Relaxed structures: Pnma Co2Si(100) on Pnma PbCl2(001)

4 cells of Co2Si(100) on 3 of PbCl2(001), with [010] along [100]; the film is strained by +3.4% and −2.8% in the plane and +0.0% along its normal. The learned potential PET-MAD placed the film on the substrate, for up to three pairs of terminations. DFT then relaxed up to 6 Å on each side of the interface, with the rest of the substrate held and the rest of the film rigid, and the same atoms of each slab alone.

The interface (48 Cl, 80 Co, 24 Pb and 40 Si atoms), relaxed in r2SCAN+rVV10:
192
Lattice="0 7.5669 0 -13.5719 0 0 0 0 43.2" pbc="T T F"
Cl -10.181 7.47 6.878
Cl -5.657 7.47 6.878
Cl -1.133 7.47 6.878
Cl -12.44 2.604 7.531
Cl -7.916 2.604 7.531
Cl -3.392 2.604 7.531
Pb -12.443 5.754 7.633
Pb -7.919 5.754 7.633
Pb -3.395 5.754 7.633
Pb -10.179 1.765 9.065
Pb -5.655 1.765 9.065
Pb -1.131 1.765 9.065
Cl -10.182 4.725 9.069
Cl -5.658 4.725 9.069
Cl -1.134 4.725 9.069
Cl -12.44 7.31 9.855
Cl -7.916 7.31 9.855
Cl -3.392 7.31 9.855
Cl -12.44 3.644 11.467
Cl -7.915 3.644 11.467
Cl -3.392 3.644 11.467
Pb -10.179 5.584 12.047
Pb -5.655 5.584 12.047
Pb -1.131 5.584 12.047
Cl -10.179 1.077 12.244
Cl -5.655 1.077 12.244
Cl -1.131 1.077 12.244
Cl -12.441 6.49 13.602
Cl -7.917 6.49 13.602
Cl -3.393 6.49 13.602
Pb -12.441 1.983 13.8
Pb -7.917 1.983 13.8
Pb -3.393 1.983 13.8
Cl -10.179 3.947 14.392
Cl -5.655 3.947 14.392
Cl -1.131 3.947 14.392
Cl -10.179 0.163 15.982
Cl -5.655 0.163 15.982
Cl -1.131 0.163 15.982
Pb -12.441 5.766 16.574
Pb -7.917 5.766 16.574
Pb -3.393 5.766 16.574
Cl -12.441 2.707 16.771
Cl -7.917 2.707 16.771
Cl -3.393 2.707 16.771
Cl -10.179 4.86 18.129
Cl -5.655 4.86 18.129
Cl -1.131 4.86 18.129
Pb -10.179 1.801 18.327
Pb -5.655 1.801 18.327
Pb -1.131 1.801 18.327
Cl -3.402 7.403 18.819
Cl -7.905 7.418 18.924
Cl -12.45 7.425 18.953
Cl -12.374 4.015 20.612
Cl -3.37 3.808 20.706
Cl -7.995 4.067 20.662
Pb -10.171 5.823 20.806
Cl -1.439 1.072 21.245
Cl -10.084 1.185 21.21
Pb -5.686 5.685 21.157
Pb -1.135 5.691 21.181
Cl -5.42 1.085 21.256
Pb -3.437 1.933 22.916
Cl -12.945 6.945 23.165
Cl -7.432 6.86 23.216
Pb -11.906 2.159 23.297
Cl -0.945 3.725 23.317
Cl -5.705 3.801 23.261
Cl -3.38 6.237 23.32
Cl -10.239 4.704 23.422
Pb -8.457 2.049 23.749
Co -6.616 3.417 25.272
Co -0.072 3.457 25.332
Co -13.464 7.191 25.312
Co -6.759 7.156 25.307
Co -3.509 5.428 25.458
Co -10.353 1.491 25.596
Co -3.517 1.588 25.61
Co -10.281 5.282 25.552
Si -12.54 1.53 26.229
Si -5.711 1.526 26.177
Si -12.474 5.307 26.199
Si -5.674 5.328 26.213
Co -7.968 1.555 26.381
Co -1.211 1.552 26.404
Si -2.403 3.483 26.426
Co -7.939 5.309 26.41
Co -1.153 5.341 26.423
Si -9.171 7.2 26.42
Si -2.378 7.219 26.397
Si -9.199 3.428 26.548
Co -11.453 3.413 26.874
Co -4.613 3.449 26.912
Co -11.41 7.195 26.913
Co -4.63 7.23 26.885
Co -6.989 3.419 27.6
Co -0.216 3.42 27.636
Co -7.001 7.226 27.615
Co -0.217 7.236 27.619
Co -3.186 5.339 27.849
Co -9.957 1.528 27.909
Co -3.186 1.534 27.893
Co -9.972 5.322 27.884
Co -5.55 1.537 28.528
Co -12.349 5.319 28.542
Co -5.555 5.327 28.541
Co -12.335 1.529 28.553
Si -7.806 1.537 28.729
Si -1.028 1.54 28.723
Si -7.811 5.321 28.715
Si -1.036 5.329 28.72
Si -11.195 3.429 29.118
Si -4.42 3.434 29.147
Si -4.409 7.215 29.128
Si -11.199 7.204 29.15
Co -8.949 3.429 29.294
Co -2.175 3.435 29.29
Co -8.952 7.209 29.301
Co -2.166 7.217 29.3
Co -13.359 3.428 29.975
Co -6.574 3.428 29.97
Co -13.361 7.21 29.977
Co -6.57 7.213 29.969
Co -10.434 1.539 30.287
Co -3.649 1.538 30.279
Co -10.437 5.315 30.282
Co -3.649 5.324 30.27
Co -8.053 1.543 30.971
Co -1.267 1.543 30.971
Co -8.053 5.327 30.971
Co -1.267 5.327 30.971
Si -12.582 1.535 31.1
Si -5.796 1.535 31.1
Si -12.582 5.319 31.1
Si -5.796 5.319 31.1
Si -9.189 3.433 31.552
Si -2.403 3.433 31.552
Si -9.189 7.216 31.552
Si -2.403 7.216 31.552
Co -11.452 3.428 31.724
Co -4.666 3.428 31.724
Co -11.452 7.211 31.724
Co -4.666 7.211 31.724
Co -7.006 3.43 32.368
Co -0.22 3.43 32.368
Co -7.006 7.213 32.368
Co -0.22 7.213 32.368
Co -10.022 1.539 32.662
Co -3.236 1.539 32.662
Co -10.022 5.322 32.662
Co -3.236 5.322 32.662
Co -12.354 1.536 33.398
Si -7.835 1.539 33.363
Co -5.568 1.536 33.398
Si -1.05 1.539 33.363
Co -12.354 5.319 33.398
Si -7.835 5.322 33.363
Co -5.568 5.319 33.398
Si -1.05 5.322 33.363
Si -11.266 3.429 34.027
Co -8.972 3.431 33.958
Si -4.48 3.429 34.027
Co -2.186 3.431 33.958
Si -11.266 7.212 34.027
Co -8.972 7.214 33.958
Si -4.48 7.212 34.027
Co -2.186 7.214 33.958
Co -13.453 3.428 34.837
Co -6.667 3.428 34.837
Co -13.453 7.211 34.837
Co -6.667 7.211 34.837
Co -10.332 1.536 35.09
Co -3.546 1.536 35.09
Co -10.332 5.32 35.09
Co -3.546 5.32 35.09
Co -8.04 1.538 35.559
Co -1.254 1.538 35.559
Co -8.04 5.321 35.559
Co -1.254 5.321 35.559
Si -12.537 1.536 35.813
Si -5.751 1.536 35.813
Si -12.537 5.32 35.813
Si -5.751 5.32 35.813
Si -9.157 3.43 36.185
Si -2.371 3.43 36.185
Si -9.157 7.214 36.185
Si -2.371 7.214 36.185
Co -11.386 3.428 36.343
Co -4.599 3.428 36.343
Co -11.386 7.212 36.343
Co -4.599 7.212 36.343

The strained slab of Pnma Co2Si(100) alone (80 Co and 40 Si atoms), relaxed in r2SCAN+rVV10:
120
Lattice="0 7.5669 0 -13.5719 0 0 0 0 24" pbc="T T F"
Co -13.539 3.425 6.509
Co -6.753 3.425 6.509
Co -13.539 7.209 6.509
Co -6.753 7.209 6.509
Co -10.221 1.533 6.686
Co -3.435 1.533 6.686
Co -10.221 5.317 6.686
Co -3.435 5.317 6.686
Si -12.424 1.533 7.203
Si -5.638 1.533 7.203
Si -12.424 5.317 7.203
Si -5.638 5.317 7.203
Si -9.106 3.425 7.377
Si -2.32 3.425 7.377
Si -9.106 7.208 7.377
Si -2.32 7.208 7.377
Co -7.895 1.533 7.582
Co -1.109 1.533 7.582
Co -7.895 5.317 7.582
Co -1.109 5.317 7.582
Co -11.369 3.425 7.965
Co -4.583 3.425 7.965
Co -11.369 7.209 7.965
Co -4.583 7.209 7.965
Co -6.978 3.425 8.752
Co -0.192 3.425 8.752
Co -6.978 7.208 8.752
Co -0.192 7.208 8.752
Co -9.94 1.533 8.973
Co -3.154 1.533 8.973
Co -9.94 5.317 8.973
Co -3.154 5.317 8.973
Co -12.323 1.533 9.597
Co -5.537 1.533 9.597
Co -12.323 5.317 9.597
Co -5.537 5.317 9.597
Si -7.792 1.533 9.86
Si -1.006 1.533 9.86
Si -7.792 5.317 9.86
Si -1.006 5.317 9.86
Si -11.182 3.425 10.21
Si -4.396 3.425 10.21
Si -11.182 7.208 10.21
Si -4.396 7.208 10.21
Co -8.942 3.425 10.407
Co -2.156 3.425 10.407
Co -8.942 7.209 10.407
Co -2.156 7.209 10.407
Co -13.332 3.424 11.076
Co -6.546 3.424 11.076
Co -13.332 7.207 11.076
Co -6.546 7.207 11.076
Co -10.432 1.533 11.37
Co -3.646 1.533 11.37
Co -10.432 5.316 11.37
Co -3.646 5.316 11.37
Co -8.041 1.538 12.079
Co -1.255 1.538 12.079
Co -8.041 5.322 12.079
Co -1.255 5.322 12.079
Si -12.57 1.53 12.207
Si -5.784 1.53 12.207
Si -12.57 5.314 12.207
Si -5.784 5.314 12.207
Si -9.177 3.428 12.659
Si -2.391 3.428 12.659
Si -9.177 7.211 12.659
Si -2.391 7.211 12.659
Co -11.44 3.423 12.831
Co -4.654 3.423 12.831
Co -11.44 7.206 12.831
Co -4.654 7.206 12.831
Co -6.994 3.425 13.475
Co -0.208 3.425 13.475
Co -6.994 7.208 13.475
Co -0.208 7.208 13.475
Co -10.01 1.534 13.769
Co -3.224 1.534 13.769
Co -10.01 5.317 13.769
Co -3.224 5.317 13.769
Co -12.342 1.531 14.506
Si -7.824 1.533 14.47
Co -5.556 1.531 14.506
Si -1.038 1.533 14.47
Co -12.342 5.314 14.506
Si -7.824 5.317 14.47
Co -5.556 5.314 14.506
Si -1.038 5.317 14.47
Si -11.254 3.424 15.135
Co -8.96 3.425 15.065
Si -4.468 3.424 15.135
Co -2.174 3.425 15.065
Si -11.254 7.207 15.135
Co -8.96 7.209 15.065
Si -4.468 7.207 15.135
Co -2.174 7.209 15.065
Co -13.441 3.423 15.944
Co -6.655 3.423 15.944
Co -13.441 7.206 15.944
Co -6.655 7.206 15.944
Co -10.32 1.531 16.197
Co -3.534 1.531 16.197
Co -10.32 5.315 16.197
Co -3.534 5.315 16.197
Co -8.028 1.533 16.667
Co -1.242 1.533 16.667
Co -8.028 5.316 16.667
Co -1.242 5.316 16.667
Si -12.525 1.531 16.921
Si -5.739 1.531 16.921
Si -12.525 5.315 16.921
Si -5.739 5.315 16.921
Si -9.145 3.425 17.293
Si -2.359 3.425 17.293
Si -9.145 7.208 17.293
Si -2.359 7.208 17.293
Co -11.373 3.423 17.45
Co -4.588 3.423 17.45
Co -11.373 7.207 17.45
Co -4.588 7.207 17.45

The interface (48 Cl, 80 Co, 24 Pb and 40 Si atoms), relaxed in r2SCAN+rVV10:
192
Lattice="0 7.5669 0 -13.5719 0 0 0 0 43.2" pbc="T T F"
Cl -10.181 7.47 6.877
Cl -5.657 7.47 6.877
Cl -1.133 7.47 6.877
Cl -12.44 2.604 7.531
Cl -7.916 2.604 7.531
Cl -3.392 2.604 7.531
Pb -12.443 5.754 7.633
Pb -7.919 5.754 7.633
Pb -3.395 5.754 7.633
Pb -10.179 1.765 9.065
Pb -5.655 1.765 9.065
Pb -1.131 1.765 9.065
Cl -10.182 4.725 9.069
Cl -5.658 4.725 9.069
Cl -1.134 4.725 9.069
Cl -12.44 7.31 9.854
Cl -7.916 7.31 9.854
Cl -3.392 7.31 9.854
Cl -12.44 3.644 11.467
Cl -7.915 3.644 11.467
Cl -3.392 3.644 11.467
Pb -10.179 5.584 12.046
Pb -5.655 5.584 12.046
Pb -1.131 5.584 12.046
Cl -10.179 1.077 12.244
Cl -5.655 1.077 12.244
Cl -1.131 1.077 12.244
Cl -12.441 6.49 13.602
Cl -7.917 6.49 13.602
Cl -3.393 6.49 13.602
Pb -12.441 1.983 13.799
Pb -7.917 1.983 13.799
Pb -3.393 1.983 13.799
Cl -10.179 3.947 14.391
Cl -5.655 3.947 14.391
Cl -1.131 3.947 14.391
Cl -10.179 0.163 15.981
Cl -5.655 0.163 15.981
Cl -1.131 0.163 15.981
Pb -12.441 5.766 16.573
Pb -7.917 5.766 16.573
Pb -3.393 5.766 16.573
Cl -12.441 2.707 16.771
Cl -7.917 2.707 16.771
Cl -3.393 2.707 16.771
Cl -10.179 4.86 18.129
Cl -5.655 4.86 18.129
Cl -1.131 4.86 18.129
Pb -10.179 1.801 18.326
Pb -5.655 1.801 18.326
Pb -1.131 1.801 18.326
Cl -12.473 7.404 18.889
Cl -7.942 7.403 18.912
Cl -3.374 7.399 18.913
Cl -7.885 3.737 20.376
Cl -3.41 3.812 20.614
Cl -12.396 3.921 20.603
Pb -10.152 5.637 20.917
Pb -5.558 5.493 21.014
Pb -1.051 5.834 21.035
Cl -10.351 0.999 21.211
Cl -5.615 0.885 21.293
Cl -1.101 1.155 21.339
Pb -7.972 1.832 22.703
Cl -3.028 6.279 23.009
Cl -8.211 6.544 23.011
Cl -10.103 3.812 23.129
Pb -3.378 1.74 23.328
Cl -12.837 6.503 23.278
Pb -12.404 1.753 23.353
Cl -5.976 3.814 23.373
Cl -0.87 3.799 23.399
Co -2.331 7.181 24.994
Co -2.261 3.446 25.075
Co -9.111 3.501 25.098
Co -8.905 7.219 25.065
Co -6.671 3.503 25.532
Co -13.414 7.193 25.456
Co -13.487 3.438 25.581
Si -11.137 7.228 25.795
Si -4.428 7.246 25.801
Co -6.646 7.264 25.769
Si -11.274 3.486 25.878
Si -4.401 3.495 25.864
Si -0.985 1.497 26.009
Si -7.768 1.61 26.06
Si -7.723 5.345 26.208
Si -0.922 5.367 26.226
Co -10.004 1.577 26.387
Co -3.213 1.563 26.41
Co -9.975 5.353 26.414
Co -3.181 5.365 26.417
Co -12.34 1.544 26.893
Co -5.531 1.612 26.924
Co -12.291 5.355 26.943
Co -5.491 5.356 26.952
Co -8.506 3.446 27.336
Co -1.76 3.435 27.34
Co -1.725 7.265 27.292
Co -8.567 7.272 27.36
Si -13.135 3.452 28.034
Co -10.885 7.26 28.044
Co -4.084 7.255 28.04
Co -10.872 3.461 28.076
Si -6.344 3.474 28.058
Co -4.075 3.46 28.083
Si -13.142 7.243 28.051
Si -6.35 7.26 28.082
Si -9.728 1.575 28.624
Si -2.937 1.566 28.638
Si -9.736 5.363 28.641
Si -2.943 5.364 28.64
Co -7.477 1.576 28.702
Co -0.687 1.569 28.69
Co -0.688 5.348 28.685
Co -7.48 5.365 28.691
Co -11.923 1.568 29.363
Co -5.133 1.57 29.369
Co -11.92 5.362 29.375
Co -5.132 5.362 29.373
Co -8.938 3.467 29.735
Co -2.152 3.468 29.737
Co -8.949 7.256 29.745
Co -2.151 7.251 29.721
Co -13.373 3.465 30.344
Co -6.584 3.468 30.356
Co -13.372 7.246 30.358
Co -6.587 7.247 30.365
Si -11.118 3.464 30.513
Si -4.332 3.464 30.513
Si -11.118 7.248 30.513
Si -4.332 7.248 30.513
Si -7.725 1.573 30.986
Si -0.939 1.573 30.986
Si -7.725 5.356 30.986
Si -0.939 5.356 30.986
Co -9.982 1.579 31.118
Co -3.196 1.579 31.118
Co -9.982 5.363 31.118
Co -3.196 5.363 31.118
Co -12.334 1.575 31.76
Co -5.548 1.575 31.76
Co -12.334 5.359 31.76
Co -5.548 5.359 31.76
Co -8.54 3.466 32.106
Co -1.754 3.466 32.106
Co -8.54 7.249 32.106
Co -1.754 7.249 32.106
Si -13.138 3.468 32.818
Co -10.885 3.464 32.797
Si -6.352 3.468 32.818
Co -4.099 3.464 32.797
Co -10.885 7.248 32.797
Co -4.099 7.248 32.797
Si -13.138 7.251 32.818
Si -6.352 7.251 32.818
Si -9.726 1.574 33.372
Co -7.469 1.575 33.442
Si -2.94 1.574 33.372
Co -0.683 1.575 33.442
Si -9.726 5.357 33.372
Co -7.469 5.359 33.442
Si -2.94 5.357 33.372
Co -0.683 5.359 33.442
Co -11.906 1.572 34.13
Co -5.12 1.572 34.13
Co -11.906 5.355 34.13
Co -5.12 5.355 34.13
Co -8.902 3.466 34.557
Co -2.116 3.466 34.557
Co -8.902 7.249 34.557
Co -2.116 7.249 34.557
Co -13.367 3.467 35.045
Co -6.581 3.467 35.045
Co -13.367 7.251 35.045
Co -6.581 7.251 35.045
Si -11.153 3.466 35.507
Si -4.367 3.466 35.507
Si -11.153 7.249 35.507
Si -4.367 7.249 35.507
Co -9.969 1.573 35.7
Si -7.732 1.576 35.715
Co -3.183 1.573 35.7
Si -0.946 1.576 35.715
Co -9.969 5.357 35.7
Si -7.732 5.359 35.715
Co -3.183 5.357 35.7
Si -0.946 5.359 35.715
Co -12.323 1.574 36.33
Co -5.537 1.574 36.33
Co -12.323 5.358 36.33
Co -5.537 5.358 36.33

The strained slab of Pnma Co2Si(100) alone (80 Co and 40 Si atoms), relaxed in r2SCAN+rVV10:
120
Lattice="0 7.5669 0 -13.5719 0 0 0 0 25.6" pbc="T T F"
Co -8.917 3.462 7.218
Co -2.131 3.462 7.218
Co -8.918 7.245 7.219
Co -2.132 7.245 7.219
Co -13.374 3.462 7.818
Si -11.121 3.462 7.787
Co -6.588 3.462 7.818
Si -4.335 3.462 7.787
Co -13.375 7.245 7.818
Si -11.122 7.245 7.787
Co -6.589 7.245 7.818
Si -4.336 7.245 7.787
Si -7.704 1.57 8.151
Si -0.918 1.57 8.151
Si -7.704 5.354 8.152
Si -0.918 5.354 8.152
Co -9.937 1.57 8.47
Co -3.151 1.57 8.47
Co -9.936 5.354 8.47
Co -3.15 5.354 8.47
Co -12.24 1.57 8.973
Co -5.454 1.57 8.973
Co -12.239 5.354 8.973
Co -5.454 5.354 8.973
Co -8.509 3.462 9.425
Co -1.723 3.462 9.425
Co -8.509 7.246 9.425
Co -1.723 7.246 9.425
Si -13.093 3.462 10.149
Co -10.842 3.462 10.079
Si -6.307 3.462 10.149
Co -4.056 3.462 10.079
Si -13.093 7.245 10.149
Co -10.842 7.245 10.079
Si -6.307 7.245 10.149
Co -4.056 7.245 10.079
Si -9.719 1.571 10.7
Co -7.462 1.57 10.739
Si -2.933 1.571 10.7
Co -0.676 1.57 10.739
Si -9.719 5.354 10.7
Co -7.462 5.354 10.739
Si -2.933 5.354 10.7
Co -0.676 5.354 10.739
Co -11.906 1.569 11.412
Co -5.12 1.569 11.412
Co -11.906 5.353 11.412
Co -5.12 5.353 11.412
Co -8.935 3.464 11.793
Co -2.149 3.464 11.793
Co -8.935 7.247 11.793
Co -2.149 7.247 11.793
Co -13.363 3.462 12.421
Co -6.577 3.462 12.421
Co -13.363 7.245 12.421
Co -6.577 7.245 12.421
Si -11.108 3.46 12.568
Si -4.322 3.46 12.568
Si -11.108 7.244 12.568
Si -4.322 7.244 12.568
Si -7.716 1.569 13.041
Si -0.93 1.569 13.041
Si -7.716 5.352 13.041
Si -0.93 5.352 13.041
Co -9.972 1.575 13.172
Co -3.186 1.575 13.172
Co -9.972 5.359 13.172
Co -3.186 5.359 13.172
Co -12.324 1.572 13.815
Co -5.538 1.572 13.815
Co -12.324 5.355 13.815
Co -5.538 5.355 13.815
Co -8.53 3.462 14.16
Co -1.744 3.462 14.16
Co -8.53 7.245 14.16
Co -1.744 7.245 14.16
Si -13.129 3.464 14.873
Co -10.875 3.46 14.852
Si -6.343 3.464 14.873
Co -4.089 3.46 14.852
Si -13.129 7.247 14.873
Co -10.875 7.244 14.852
Si -6.343 7.247 14.873
Co -4.089 7.244 14.852
Si -9.716 1.57 15.427
Si -2.931 1.57 15.427
Si -9.716 5.353 15.427
Si -2.931 5.353 15.427
Co -7.459 1.572 15.497
Co -0.673 1.572 15.497
Co -7.459 5.355 15.497
Co -0.673 5.355 15.497
Co -11.896 1.568 16.185
Co -5.111 1.568 16.185
Co -11.896 5.351 16.185
Co -5.111 5.351 16.185
Co -8.893 3.462 16.612
Co -2.107 3.462 16.612
Co -8.893 7.245 16.612
Co -2.107 7.245 16.612
Co -13.358 3.463 17.1
Co -6.572 3.463 17.1
Co -13.358 7.247 17.1
Co -6.572 7.247 17.1
Si -11.144 3.462 17.561
Si -4.358 3.462 17.561
Si -11.144 7.245 17.561
Si -4.358 7.245 17.561
Co -9.959 1.569 17.755
Si -7.722 1.572 17.77
Co -3.173 1.569 17.755
Si -0.936 1.572 17.77
Co -9.959 5.353 17.755
Si -7.722 5.355 17.77
Co -3.173 5.353 17.755
Si -0.936 5.355 17.77
Co -12.313 1.57 18.385
Co -5.527 1.57 18.385
Co -12.313 5.354 18.385
Co -5.527 5.354 18.385

The interface (48 Cl, 80 Co, 24 Pb and 40 Si atoms), relaxed in r2SCAN+rVV10:
192
Lattice="0 7.5669 0 -13.5719 0 0 0 0 43.2" pbc="T T F"
Cl -10.181 7.47 6.889
Cl -5.657 7.47 6.889
Cl -1.133 7.47 6.889
Cl -12.44 2.604 7.543
Cl -7.916 2.604 7.543
Cl -3.392 2.604 7.543
Pb -12.443 5.754 7.645
Pb -7.919 5.754 7.645
Pb -3.395 5.754 7.645
Pb -10.179 1.765 9.077
Pb -5.655 1.765 9.077
Pb -1.131 1.765 9.077
Cl -10.182 4.725 9.081
Cl -5.658 4.725 9.081
Cl -1.134 4.725 9.081
Cl -12.44 7.31 9.866
Cl -7.916 7.31 9.866
Cl -3.392 7.31 9.866
Cl -12.44 3.644 11.479
Cl -7.915 3.644 11.479
Cl -3.392 3.644 11.479
Pb -10.179 5.584 12.058
Pb -5.655 5.584 12.058
Pb -1.131 5.584 12.058
Cl -10.179 1.077 12.256
Cl -5.655 1.077 12.256
Cl -1.131 1.077 12.256
Cl -12.441 6.49 13.614
Cl -7.917 6.49 13.614
Cl -3.393 6.49 13.614
Pb -12.441 1.983 13.811
Pb -7.917 1.983 13.811
Pb -3.393 1.983 13.811
Cl -10.179 3.947 14.404
Cl -5.655 3.947 14.404
Cl -1.131 3.947 14.404
Cl -10.179 0.163 15.993
Cl -5.655 0.163 15.993
Cl -1.131 0.163 15.993
Pb -12.441 5.766 16.586
Pb -7.917 5.766 16.586
Pb -3.393 5.766 16.586
Cl -12.441 2.707 16.783
Cl -7.917 2.707 16.783
Cl -3.393 2.707 16.783
Cl -10.179 4.86 18.141
Cl -5.655 4.86 18.141
Cl -1.131 4.86 18.141
Pb -10.179 1.801 18.339
Pb -5.655 1.801 18.339
Pb -1.131 1.801 18.339
Cl -12.416 7.407 18.92
Cl -7.923 7.412 18.92
Cl -3.414 7.387 18.935
Cl -3.417 3.761 20.533
Cl -12.346 3.779 20.626
Cl -8.029 3.882 20.572
Pb -10.266 5.595 20.978
Pb -5.534 5.775 21.034
Pb -1.24 5.624 21.051
Cl -5.644 1.157 21.238
Cl -1.137 1.036 21.251
Cl -10.17 0.991 21.362
Cl -3.386 6.386 22.785
Pb -7.962 1.998 22.878
Pb -12.495 1.798 23.142
Cl -12.916 6.447 23.122
Pb -3.304 1.736 23.17
Cl -7.398 6.75 23.169
Cl -1.117 3.722 23.309
Cl -5.726 3.796 23.31
Cl -9.909 4.518 23.598
Co -13.418 7.166 25.228
Co -13.547 3.362 25.286
Co -6.661 3.432 25.348
Co -6.7 7.207 25.265
Si -11.357 3.378 25.58
Si -11.19 7.217 25.602
Si -4.491 7.153 25.587
Si -4.412 3.445 25.702
Si -7.76 1.52 25.941
Si -1.019 1.472 25.901
Co -10.097 5.263 25.929
Co -3.322 1.498 25.981
Si -7.747 5.32 26.001
Si -0.97 5.298 25.963
Co -10.068 1.552 26.15
Co -3.252 5.313 26.244
Co -12.384 1.502 26.665
Co -5.561 1.482 26.694
Co -12.36 5.274 26.687
Co -5.559 5.324 26.721
Co -1.84 7.196 26.944
Co -8.604 3.397 26.972
Co -1.899 3.377 26.969
Co -8.665 7.206 26.956
Si -13.255 3.396 27.717
Si -13.245 7.173 27.727
Si -6.463 7.193 27.738
Co -10.948 3.395 27.778
Si -6.447 3.403 27.753
Co -10.965 7.187 27.799
Co -4.165 7.186 27.815
Co -4.188 3.405 27.88
Si -9.791 5.286 28.217
Si -3.008 1.505 28.267
Si -9.804 1.513 28.363
Co -7.549 1.511 28.395
Co -0.755 1.505 28.384
Co -7.544 5.303 28.399
Si -3.029 5.298 28.418
Co -0.769 5.287 28.383
Co -11.99 1.507 29.098
Co -5.204 1.504 29.106
Co -11.979 5.29 29.093
Co -5.219 5.306 29.133
Co -8.998 3.421 29.406
Co -2.204 3.384 29.412
Co -9.004 7.168 29.399
Co -2.201 7.206 29.405
Co -13.426 3.4 30.038
Co -13.425 7.181 30.042
Co -6.644 3.4 30.052
Co -6.645 7.187 30.052
Si -11.176 3.405 30.222
Si -11.177 7.183 30.232
Si -4.389 7.191 30.233
Si -4.396 3.401 30.253
Si -7.779 1.507 30.676
Si -0.993 1.507 30.676
Si -7.779 5.29 30.676
Si -0.993 5.29 30.676
Co -10.035 1.513 30.808
Co -3.249 1.513 30.808
Co -10.035 5.297 30.808
Co -3.249 5.297 30.808
Co -12.411 1.51 31.496
Co -5.625 1.51 31.496
Co -12.411 5.293 31.496
Co -5.625 5.293 31.496
Co -8.55 3.399 31.788
Co -1.764 3.399 31.788
Co -8.55 7.183 31.788
Co -1.764 7.183 31.788
Co -10.945 3.399 32.46
Co -4.159 3.399 32.46
Co -10.945 7.182 32.46
Co -4.159 7.182 32.46
Si -13.192 3.403 32.629
Si -6.406 3.403 32.629
Si -13.192 7.186 32.629
Si -6.406 7.186 32.629
Si -9.784 1.508 33.008
Si -2.998 1.508 33.008
Si -9.784 5.291 33.008
Si -2.998 5.291 33.008
Co -7.527 1.51 33.281
Co -0.741 1.51 33.281
Co -7.527 5.294 33.281
Co -0.741 5.294 33.281
Co -11.917 1.506 33.89
Co -5.131 1.506 33.89
Co -11.917 5.29 33.89
Co -5.131 5.29 33.89
Co -9.003 3.401 34.112
Co -2.217 3.401 34.112
Co -9.003 7.185 34.112
Co -2.217 7.185 34.112
Co -13.387 3.403 34.892
Co -6.601 3.403 34.892
Co -13.387 7.187 34.892
Co -6.601 7.187 34.892
Co -9.889 1.51 35.322
Co -3.103 1.51 35.322
Co -9.889 5.293 35.322
Co -3.103 5.293 35.322
Si -11.135 3.402 35.406
Si -4.349 3.402 35.406
Si -11.135 7.186 35.406
Si -4.349 7.186 35.406
Si -7.625 1.512 35.643
Si -0.839 1.512 35.643
Si -7.625 5.295 35.643
Si -0.839 5.295 35.643
Co -12.21 1.511 36.161
Co -5.424 1.511 36.161
Co -12.21 5.295 36.161
Co -5.424 5.295 36.161
Co -8.783 3.404 36.328
Co -1.997 3.404 36.328
Co -8.783 7.187 36.328
Co -1.997 7.187 36.328
